Relaxed crystal structures

BiCd2SbO6 (R3), relaxed in r2SCAN:
{"group": "R3", "cell": {"a": 5.663, "c": 14.912}, "sites": [["Bi", "3a", 0, 0, 0], ["Cd", "3a", 0, 0, 0.2191], ["Cd", "3a", 0, 0, 0.7314], ["Sb", "3a", 0, 0, 0.5125], ["O", "9b", 0.0121, 0.7299, 0.5994], ["O", "9b", 0.0492, 0.3489, 0.1119]]}

BiCd2SbO6 (P21), relaxed in r2SCAN:
{"group": "P2_1", "cell": {"a": 5.558, "b": 5.853, "c": 8.193, "beta": 90.47}, "sites": [["Sb", "2a", 0.7501, 0, 0.7436], ["Cd", "2a", 0.7553, -0.0053, 0.2682], ["Bi", "2a", 0.2645, 0.9435, 0.9765], ["Cd", "2a", 0.2489, 0.0315, 0.515], ["O", "2a", 0.8609, 0.0601, 0.9762], ["O", "2a", 0.6388, 0.9034, 0.525], ["O", "2a", 0.4521, 0.1787, 0.793], ["O", "2a", 0.066, 0.8385, 0.7265], ["O", "2a", 0.9121, 0.2792, 0.6609], ["O", "2a", 0.5608, 0.734, 0.8302]]}
